Relaxed crystal structures

Cs2PtTe2 (C2/m), relaxed in r2SCAN+rVV10:
{"group": "I2/m", "cell": {"a": 11.27, "b": 8.323, "c": 4.04, "beta": 98.29}, "sites": [["Pt", "2a", 0, 0, 0], ["Te", "4h", 0, 0.2076, 0.5], ["Cs", "4i", 0.7006, 0, 0.5754]]}

Cs2NiTe2 (Cmmm), relaxed in r2SCAN+rVV10:
{"group": "Cmmm", "cell": {"a": 8.35, "b": 10.874, "c": 3.885}, "sites": [["Cs", "4i", 0, 0.2969, 0], ["Ni", "2a", 0, 0, 0], ["Te", "4h", 0.1971, 0, 0.5]]}

Cs2PtTe2 (Cmmm), relaxed in r2SCAN+rVV10:
{"group": "Cmmm", "cell": {"a": 8.34, "b": 11.127, "c": 4.048}, "sites": [["Cs", "4i", 0, 0.3, 0], ["Pt", "2a", 0, 0, 0], ["Te", "4h", 0.2062, 0, 0.5]]}

BaAu2Te2 (Fmmm), relaxed in r2SCAN+rVV10:
{"group": "Fmmm", "cell": {"a": 6.219, "b": 6.369, "c": 15.589}, "sites": [["Ba", "4a", 0, 0, 0], ["Au", "8d", 0.25, 0, 0.25], ["Te", "8i", 0, 0, 0.3857]]}

Rb2NiTe2 (C2/m), relaxed in r2SCAN+rVV10:
{"group": "I2/m", "cell": {"a": 10.862, "b": 8.106, "c": 3.843, "beta": 104.23}, "sites": [["Ni", "2a", 0, 0, 0], ["Te", "4h", 0, 0.2042, 0.5], ["Rb", "4i", 0.701, 0, 0.6355]]}

Cs2PdTe2 (C2/m), relaxed in HSEsol:
{"group": "I2/m", "cell": {"a": 11.203, "b": 8.264, "c": 4.043, "beta": 100.13}, "sites": [["Pd", "2a", 0, 0, 0], ["Te", "4h", 0, 0.2048, 0.5], ["Cs", "4i", 0.697, 0, 0.5886]]}
